Crystal record: Tl2HCl (P4/mbm)

Tl2HCl was modelled from Cs2HCl (P4/mbm; itself a randomly generated crystal) by replacing Cs by Tl.

How was it computed?
Structure relaxed by PBE in the program VASP. Also run on that structure: the hybrid HSE06@PBE (GPAW). Relaxed separately: the machine-learned potential MACE-MPA-0.

Computing times, on virtual CPUs of a shared server
Method | k-points | One run
PBE (VASP) | 3×3×6 | not given
HSE06@PBE (GPAW) | 2×2×3 | 50 s on 2 CPUs
MACE-MPA-0 | n/a | under 1 s on 1 CPU
One run is the wall time to compute the 8-atom cell from scratch, at fixed geometry with those k-points, plus any analysis of its bands, orbitals and charges, which differs between methods.

A machine-learned potential finds that this structure, once disturbed, distorts and gains at least 44 meV per atom. The HSE06@PBE k-mesh misses a band edge, which was reached by a step of 0.08 eV along the PBE bands. Spin-orbit coupling is left out of the properties listed below, though the crystal holds Tl.

Where are the atoms?
The crystal is tetragonal (P4/mbm). Its primitive cell in JSON:
{"lattice_angstrom": [[0.0, 5.3208, -5.3208], [0.0, 5.3208, 5.3208], [3.6427, 0.0, 0.0]], "species": ["H", "H", "Cl", "Cl", "Tl", "Tl", "Tl", "Tl"], "fractional": [[0.5, 0.0, 0.0], [0.0, 0.5, 0.0], [0.0, 0.0, 0.0], [0.5, 0.5, 0.0], [0.3288, 0.8288, 0.5], [0.8288, 0.6712, 0.5], [0.6712, 0.1712, 0.5], [0.1712, 0.3288, 0.5]]}

What is known of its stability?
At 0 K, PBE finds it unstable, with imaginary vibration at the zone centre (down to 123i cm⁻¹).

What does the calculation predict?
Property | PBE | HSE06@PBE | MACE-MPA-0
Band gap (eV) | 0.97 | 1.39 | n/a
Formation energy (eV/atom) | −0.266 | n/a | −0.343
Volume per atom (Å³) | 25.78 | n/a | 25.29
Highest TO phonon at Γ (cm⁻¹) | 547 | n/a | 567

In PBE the gap is indirect; the conduction edge is mainly Tl p.